Relaxed structures from a DFT study of interstitial Zn at the 90° Shockley partial in Si (Fd-3m)

They can include metastable forms and reference structures, such as a clean host or a free molecule. Learned potentials proposed many of the starting structures, and made any amorphous part.

The defect in the dipole's cell (Si576Zn, charge +1, net moment 1 μB), relaxed in r2SCAN:
577
Lattice="18.8602 -18.9094 0.0129 21.0645 18.9094 -0.0214 0 0 15.3992" pbc="T T T"
Si 19.648 -16.149 0.023
Si 21.835 -15.347 0.022
Si 15.076 -12.991 0.017
Si 21.741 -12.99 0.015
Si 17.297 -12.199 0.018
Si 23.925 -12.161 0.013
Si 10.549 -9.861 0.018
Si 17.263 -9.835 0.014
Si 23.899 -9.82 0.009
Si 19.488 -9.051 0.012
Si 19.517 -6.691 0.012
Si 26.125 -6.7 0
Si 8.259 -5.883 0.011
Si 15.069 -5.895 0.006
Si 21.744 -5.903 0.009
Si 28.337 -5.934 0.022
Si 28.38 -3.589 0.031
Si 15.166 -3.529 0.005
Si 21.846 -3.544 0.009
Si 3.684 -2.759 0.023
Si 17.439 -2.755 0.005
Si 24.081 -2.754 0.002
Si 17.734 -0.406 0.013
Si 1.097 0.399 0.042
Si 19.971 0.4 -0.004
Si 20.255 2.749 0.006
Si 34.023 2.716 0.02
Si 7.341 2.79 0.002
Si 13.743 2.895 0.016
Si 29.326 3.43 0.044
Si 22.505 3.545 0.006
Si 15.952 3.607 0.006
Si 36.234 3.554 0.009
Si 29.362 5.829 0.019
Si 16.014 5.942 0.009
Si 22.615 5.903 0.004
Si 31.608 6.647 0.002
Si 18.225 6.712 0.003
Si 24.86 6.678 0.007
Si 24.892 9.044 0.004
Si 11.643 9.062 -0.01
Si 18.247 9.058 0.006
Si 13.848 9.826 0.024
Si 20.457 9.845 0.001
Si 27.127 9.827 0.014
Si 20.426 12.199 0.002
Si 27.104 12.203 0.002
Si 16.02 12.939 -0.009
Si 22.633 12.992 -0.003
Si 22.542 15.351 -0.002
Si 18.108 16.131 -0.007
Si 3.359 -0.399 0.087
Si 7.631 0.428 0.073
Si 13.825 12.16 0.056
Si 30.595 -2.86 0.154
Si 13.348 0.613 0.263
Si 31.139 -0.622 0.671
Si 11.135 0.617 1.255
Si 33.342 -0.607 1.666
Si 11.719 -3.424 1.806
Si 10.579 2.868 1.76
Si 16.33 -16.144 1.946
Si 18.53 -15.343 1.947
Si 18.426 -12.987 1.94
Si 25.025 -12.959 1.923
Si 13.899 -12.252 1.94
Si 20.633 -12.197 1.938
Si 13.893 -9.86 1.931
Si 20.598 -9.841 1.934
Si 27.186 -9.82 1.907
Si 16.133 -9.061 1.94
Si 29.404 -9.097 1.925
Si 9.43 -9.039 1.943
Si 22.806 -9.043 1.935
Si 29.399 -6.777 1.932
Si 16.165 -6.685 1.942
Si 22.832 -6.692 1.932
Si 9.435 -6.635 1.931
Si 18.412 -5.907 1.938
Si 25.047 -5.911 1.925
Si 11.686 -5.823 1.87
Si 25.135 -3.559 1.927
Si 18.514 -3.543 1.94
Si 33.748 -2.897 1.932
Si 20.765 -2.751 1.93
Si 14.055 -2.7 1.908
Si 21.038 -0.4 1.914
Si 27.605 -0.432 1.883
Si 23.309 0.391 1.866
Si 37.714 0.405 1.922
Si 23.616 2.74 1.918
Si 4.079 2.76 1.936
Si 16.964 2.757 1.936
Si 32.732 3.39 1.932
Si 19.19 3.549 1.933
Si 25.909 3.492 1.916
Si 6.23 3.608 1.906
Si 12.712 3.731 1.921
Si 32.722 5.805 1.922
Si 19.295 5.904 1.93
Si 25.986 5.868 1.921
Si 12.735 6.038 1.93
Si 14.949 6.74 1.934
Si 21.52 6.697 1.929
Si 8.343 6.767 1.862
Si 28.267 9.028 1.937
Si 14.953 9.068 1.945
Si 21.555 9.056 1.929
Si 17.152 9.849 1.93
Si 23.78 9.844 1.927
Si 17.117 12.192 1.93
Si 23.757 12.209 1.926
Si 19.31 12.987 1.925
Si 25.98 13.007 1.928
Si 19.214 15.337 1.919
Si 21.399 16.142 1.918
Si 21.086 18.5 1.93
Si 31.591 -6.013 2.02
Si 4.836 -3.536 1.951
Si 27.352 -2.788 1.957
Si 7.059 -2.706 1.958
Si 14.527 -0.372 2.009
Si 4.485 0.414 2.006
Si 16.744 0.403 1.961
Si 30.384 2.646 2.026
Si 28.249 6.628 1.957
Si 31.575 -3.689 2.087
Si 6.797 -0.34 2.11
Si 29.801 0.342 2.315
Si 11.234 -0.341 3.462
Si 34.256 0.341 3.683
Si 9.47 3.683 3.695
Si 26.088 -9.072 3.839
Si 12.776 -9.03 3.847
Si 26.09 -6.744 3.849
Si 12.791 -6.63 3.825
Si 24.069 -2.76 3.846
Si 10.659 -2.648 3.754
Si 24.288 -0.406 3.823
Si 36.568 -0.417 3.79
Si 26.506 0.37 3.773
Si 33.99 2.707 3.828
Si 13.685 2.784 3.827
Si 22.519 3.54 3.843
Si 36.214 3.536 3.838
Si 22.627 5.903 3.847
Si 9.451 6.008 3.764
Si 24.874 6.683 3.843
Si 24.91 9.059 3.846
Si 27.148 12.251 3.847
Si 22.62 12.984 3.848
Si 22.52 15.34 3.843
Si 18.109 16.146 3.841
Si 19.651 -16.146 3.871
Si 21.836 -15.342 3.872
Si 15.067 -13.008 3.859
Si 21.736 -12.992 3.863
Si 17.291 -12.212 3.862
Si 23.928 -12.195 3.858
Si 10.547 -9.868 3.863
Si 23.889 -9.852 3.855
Si 17.263 -9.847 3.86
Si 19.488 -9.06 3.858
Si 19.519 -6.7 3.857
Si 28.305 -6.044 3.852
Si 15.053 -5.869 3.864
Si 21.743 -5.906 3.855
Si 8.323 -5.803 3.864
Si 28.327 -3.737 3.861
Si 21.843 -3.551 3.851
Si 34.818 -3.609 3.884
Si 15.125 -3.492 3.87
Si 8.312 -3.389 3.855
Si 3.656 -2.768 3.866
Si 17.417 -2.742 3.866
Si 3.336 -0.407 3.873
Si 17.718 -0.392 3.921
Si 1.104 0.404 3.851
Si 13.43 0.426 3.901
Si 19.988 0.398 3.871
Si 20.268 2.749 3.854
Si 26.981 2.697 3.874
Si 7.297 2.892 3.857
Si 15.9 3.556 3.857
Si 29.356 5.823 3.913
Si 15.991 5.908 3.859
Si 31.607 6.638 3.853
Si 18.206 6.691 3.854
Si 11.643 6.773 3.851
Si 18.235 9.043 3.853
Si 11.638 9.092 3.858
Si 13.855 9.816 3.877
Si 20.444 9.838 3.853
Si 27.15 9.858 3.854
Si 13.84 12.138 3.909
Si 20.413 12.194 3.85
Si 16.018 12.957 3.864
Si 30.46 -2.873 4.019
Si 29.317 3.425 3.971
Si 7.707 0.603 4.125
Si 29.9 -0.623 4.518
Si 9.91 0.608 5.125
Si 27.688 -0.621 5.516
Si 10.447 2.852 5.628
Si 11.709 -3.434 5.739
Si 33.41 -0.429 5.717
Si 37.695 0.397 5.711
Si 8.357 6.747 5.714
Si 21.103 18.509 5.747
Si 16.303 -16.153 5.787
Si 18.512 -15.356 5.794
Si 18.415 -12.997 5.79
Si 25.024 -12.945 5.796
Si 13.942 -12.204 5.783
Si 20.624 -12.208 5.789
Si 20.586 -9.852 5.786
Si 13.915 -9.828 5.771
Si 27.193 -9.83 5.759
Si 22.794 -9.061 5.78
Si 29.399 -9.068 5.793
Si 9.428 -9.046 5.789
Si 16.151 -9.047 5.782
Si 16.179 -6.68 5.778
Si 22.813 -6.715 5.781
Si 29.395 -6.746 5.8
Si 9.434 -6.645 5.786
Si 31.599 -6.004 5.841
Si 18.423 -5.905 5.78
Si 25.023 -5.947 5.774
Si 11.681 -5.831 5.764
Si 4.821 -3.553 5.78
Si 25.081 -3.612 5.775
Si 18.527 -3.547 5.778
Si 27.29 -2.901 5.763
Si 20.776 -2.752 5.777
Si 33.7 -2.791 5.787
Si 7.029 -2.709 5.771
Si 14.016 -2.694 5.818
Si 21.055 -0.402 5.788
Si 4.323 0.408 5.821
Si 16.585 0.409 5.845
Si 23.291 0.404 5.766
Si 4.083 2.772 5.783
Si 16.952 2.751 5.784
Si 23.594 2.753 5.778
Si 19.186 3.541 5.776
Si 25.868 3.527 5.776
Si 32.857 3.516 5.78
Si 6.239 3.63 5.801
Si 12.659 3.585 5.754
Si 12.703 5.93 5.762
Si 19.293 5.9 5.777
Si 25.97 5.893 5.779
Si 32.785 5.888 5.773
Si 14.915 6.697 5.784
Si 21.522 6.687 5.773
Si 28.226 6.664 5.806
Si 14.936 9.037 5.799
Si 21.555 9.047 5.773
Si 28.258 9.05 5.786
Si 17.142 9.822 5.78
Si 23.781 9.832 5.772
Si 17.118 12.166 5.778
Si 23.752 12.197 5.768
Si 19.305 12.987 5.773
Si 25.973 12.991 5.77
Si 19.216 15.345 5.768
Si 21.404 16.146 5.769
Si 31.576 -3.681 5.889
Si 6.53 -0.375 5.883
Si 14.263 -0.333 5.947
Si 30.635 2.683 5.875
Si 31.223 0.377 6.151
Si 9.815 -0.373 7.309
Si 26.753 0.332 7.519
Si 10.408 -2.681 7.597
Si 24.433 -0.413 7.635
Si 34.513 0.39 7.605
Si 9.466 3.676 7.587
Si 9.442 5.999 7.641
Si 19.646 -16.149 7.718
Si 21.834 -15.348 7.719
Si 15.075 -12.99 7.714
Si 21.74 -12.991 7.714
Si 17.297 -12.199 7.717
Si 23.924 -12.163 7.712
Si 10.549 -9.86 7.716
Si 17.262 -9.834 7.713
Si 23.897 -9.822 7.708
Si 12.786 -9.051 7.698
Si 19.488 -9.052 7.711
Si 26.105 -9.042 7.684
Si 12.814 -6.665 7.675
Si 19.516 -6.692 7.711
Si 26.121 -6.704 7.699
Si 8.259 -5.883 7.71
Si 15.069 -5.895 7.705
Si 21.743 -5.904 7.707
Si 28.335 -5.941 7.72
Si 28.371 -3.598 7.724
Si 34.801 -3.618 7.694
Si 8.186 -3.51 7.699
Si 15.166 -3.529 7.704
Si 21.844 -3.545 7.706
Si 3.684 -2.759 7.72
Si 17.439 -2.755 7.704
Si 24.078 -2.756 7.696
Si 17.735 -0.406 7.712
Si 36.721 -0.412 7.67
Si 1.093 0.398 7.726
Si 19.972 0.399 7.693
Si 20.256 2.749 7.705
Si 27.015 2.691 7.663
Si 34.022 2.722 7.705
Si 7.341 2.79 7.701
Si 13.744 2.896 7.716
Si 29.323 3.435 7.721
Si 22.506 3.544 7.704
Si 15.952 3.607 7.706
Si 36.235 3.556 7.706
Si 29.361 5.833 7.719
Si 16.014 5.942 7.709
Si 22.615 5.902 7.703
Si 31.608 6.65 7.694
Si 11.646 6.74 7.682
Si 18.225 6.712 7.703
Si 24.86 6.678 7.705
Si 24.892 9.045 7.703
Si 11.643 9.063 7.69
Si 18.247 9.058 7.705
Si 13.848 9.826 7.725
Si 20.457 9.846 7.697
Si 27.128 9.827 7.713
Si 20.425 12.2 7.694
Si 27.104 12.203 7.701
Si 16.016 12.951 7.696
Si 22.633 12.993 7.695
Si 22.541 15.351 7.692
Si 18.104 16.134 7.692
Si 30.585 -2.869 7.847
Si 3.356 -0.399 7.78
Si 7.631 0.428 7.772
Si 13.825 12.16 7.756
Si 13.348 0.614 7.963
Si 31.094 -0.618 8.321
Si 11.135 0.617 8.955
Si 33.324 -0.586 9.364
Si 11.719 -3.424 9.506
Si 10.579 2.868 9.46
Si 16.334 -16.145 9.641
Si 18.534 -15.343 9.644
Si 18.426 -12.987 9.639
Si 25.025 -12.959 9.623
Si 13.906 -12.248 9.639
Si 20.633 -12.199 9.637
Si 13.895 -9.856 9.631
Si 20.596 -9.844 9.633
Si 27.186 -9.82 9.606
Si 16.135 -9.06 9.64
Si 29.404 -9.097 9.626
Si 9.43 -9.04 9.643
Si 22.803 -9.047 9.634
Si 29.397 -6.777 9.632
Si 16.166 -6.684 9.641
Si 22.825 -6.698 9.632
Si 9.435 -6.635 9.63
Si 18.412 -5.907 9.637
Si 25.04 -5.921 9.624
Si 11.687 -5.823 9.569
Si 25.117 -3.573 9.625
Si 4.836 -3.536 9.649
Si 18.514 -3.543 9.64
Si 33.736 -2.884 9.644
Si 20.765 -2.752 9.629
Si 14.056 -2.7 9.608
Si 27.522 -0.466 9.573
Si 21.038 -0.4 9.612
Si 23.308 0.391 9.561
Si 37.734 0.408 9.604
Si 23.615 2.739 9.617
Si 4.078 2.76 9.634
Si 16.965 2.757 9.636
Si 32.745 3.412 9.618
Si 19.191 3.548 9.632
Si 25.908 3.492 9.611
Si 6.229 3.608 9.605
Si 12.712 3.731 9.621
Si 32.725 5.828 9.62
Si 19.295 5.903 9.629
Si 25.986 5.868 9.619
Si 12.735 6.038 9.63
Si 14.949 6.74 9.634
Si 21.52 6.697 9.627
Si 8.343 6.767 9.562
Si 28.267 9.029 9.637
Si 14.953 9.068 9.645
Si 21.555 9.056 9.626
Si 17.152 9.848 9.629
Si 23.78 9.845 9.625
Si 17.119 12.192 9.627
Si 23.757 12.209 9.623
Si 19.314 12.98 9.62
Si 25.98 13.007 9.626
Si 19.222 15.328 9.607
Si 21.405 16.14 9.615
Si 21.1 18.499 9.623
Si 31.591 -6.013 9.719
Si 27.334 -2.817 9.652
Si 7.059 -2.706 9.657
Si 14.528 -0.372 9.709
Si 4.483 0.414 9.701
Si 16.745 0.403 9.66
Si 30.371 2.656 9.725
Si 28.248 6.628 9.658
Si 31.566 -3.688 9.784
Si 6.795 -0.34 9.807
Si 29.717 0.327 9.957
Si 11.233 -0.341 11.162
Zn 31.898 0.881 11.186
Si 34.376 0.336 11.403
Si 9.469 3.684 11.395
Si 26.088 -9.072 11.539
Si 12.776 -9.029 11.548
Si 26.088 -6.745 11.55
Si 12.792 -6.63 11.525
Si 24.066 -2.763 11.548
Si 10.659 -2.648 11.454
Si 24.273 -0.409 11.525
Si 36.679 -0.449 11.501
Si 1.11 0.406 11.549
Si 26.487 0.374 11.479
Si 33.993 2.718 11.533
Si 13.684 2.783 11.527
Si 22.52 3.541 11.543
Si 36.236 3.537 11.54
Si 22.627 5.904 11.546
Si 9.451 6.008 11.464
Si 24.873 6.683 11.543
Si 24.91 9.059 11.545
Si 20.416 12.191 11.549
Si 27.147 12.251 11.547
Si 22.623 12.982 11.547
Si 22.523 15.338 11.542
Si 18.135 16.116 11.542
Si 19.653 -16.146 11.571
Si 21.838 -15.342 11.571
Si 15.069 -13.005 11.561
Si 21.736 -12.992 11.563
Si 17.294 -12.212 11.563
Si 23.928 -12.195 11.558
Si 10.547 -9.865 11.564
Si 23.889 -9.852 11.555
Si 17.263 -9.847 11.56
Si 19.488 -9.061 11.558
Si 19.518 -6.701 11.557
Si 28.303 -6.045 11.554
Si 15.053 -5.869 11.564
Si 21.741 -5.907 11.556
Si 8.322 -5.803 11.564
Si 28.319 -3.739 11.564
Si 21.84 -3.552 11.552
Si 34.826 -3.606 11.582
Si 15.125 -3.492 11.569
Si 8.311 -3.388 11.555
Si 3.659 -2.767 11.565
Si 17.418 -2.742 11.566
Si 3.341 -0.407 11.572
Si 17.719 -0.392 11.621
Si 13.43 0.426 11.601
Si 19.99 0.398 11.571
Si 20.269 2.749 11.554
Si 26.974 2.7 11.573
Si 7.296 2.893 11.557
Si 15.901 3.555 11.556
Si 29.356 5.823 11.612
Si 15.992 5.907 11.558
Si 31.607 6.64 11.558
Si 18.207 6.689 11.552
Si 11.643 6.774 11.551
Si 18.237 9.04 11.55
Si 11.638 9.094 11.558
Si 13.857 9.818 11.577
Si 20.446 9.836 11.552
Si 27.149 9.858 11.554
Si 13.842 12.142 11.609
Si 16.022 12.957 11.561
Si 30.454 -2.879 11.716
Si 29.311 3.421 11.679
Si 7.705 0.603 11.824
Si 29.865 -0.639 12.224
Si 9.908 0.608 12.824
Si 27.649 -0.614 13.233
Si 10.446 2.852 13.328
Si 11.709 -3.434 13.439
Si 33.444 -0.437 13.423
Si 37.732 0.402 13.433
Si 8.357 6.748 13.414
Si 16.313 -16.153 13.495
Si 18.519 -15.354 13.496
Si 18.417 -12.996 13.492
Si 25.024 -12.945 13.496
Si 13.945 -12.203 13.486
Si 20.626 -12.207 13.489
Si 20.587 -9.852 13.487
Si 13.916 -9.827 13.471
Si 27.194 -9.829 13.459
Si 22.795 -9.061 13.48
Si 29.399 -9.066 13.493
Si 9.428 -9.046 13.49
Si 16.151 -9.046 13.482
Si 16.179 -6.68 13.478
Si 22.812 -6.715 13.482
Si 29.396 -6.744 13.501
Si 9.433 -6.644 13.486
Si 31.6 -6 13.54
Si 18.423 -5.905 13.481
Si 25.023 -5.947 13.476
Si 11.68 -5.831 13.464
Si 4.82 -3.553 13.481
Si 25.078 -3.612 13.478
Si 18.527 -3.547 13.479
Si 27.29 -2.902 13.47
Si 20.777 -2.752 13.479
Si 33.709 -2.803 13.485
Si 7.029 -2.709 13.471
Si 14.016 -2.694 13.518
Si 21.054 -0.402 13.49
Si 4.321 0.408 13.524
Si 16.586 0.409 13.545
Si 23.29 0.404 13.474
Si 4.082 2.772 13.484
Si 16.952 2.751 13.483
Si 23.593 2.753 13.479
Si 19.187 3.541 13.476
Si 25.866 3.528 13.48
Si 32.864 3.522 13.494
Si 6.238 3.63 13.501
Si 12.658 3.585 13.454
Si 12.703 5.93 13.461
Si 19.294 5.9 13.476
Si 25.97 5.894 13.478
Si 32.787 5.893 13.478
Si 14.915 6.697 13.483
Si 21.522 6.688 13.473
Si 28.226 6.663 13.508
Si 14.936 9.037 13.498
Si 21.555 9.048 13.474
Si 28.258 9.049 13.486
Si 17.144 9.817 13.476
Si 23.781 9.832 13.472
Si 17.122 12.159 13.474
Si 23.752 12.197 13.469
Si 19.311 12.978 13.476
Si 25.973 12.992 13.47
Si 19.228 15.332 13.478
Si 21.413 16.143 13.47
Si 21.129 18.507 13.455
Si 31.577 -3.675 13.591
Si 6.529 -0.374 13.584
Si 14.264 -0.333 13.646
Si 30.641 2.68 13.58
Si 31.228 0.363 13.863
Si 9.814 -0.373 15.009
Si 26.756 0.338 15.249
Si 10.408 -2.681 15.296
Si 24.437 -0.412 15.341
Si 34.527 0.384 15.316
Si 9.465 3.676 15.287
Si 9.442 5.998 15.341
Si 12.785 -9.051 15.398
Si 26.106 -9.039 15.385
Si 12.813 -6.666 15.375
Si 34.811 -3.635 15.39
Si 8.185 -3.51 15.399
Si 36.733 -0.414 15.372
Si 27.017 2.696 15.366
Si 11.646 6.74 15.382
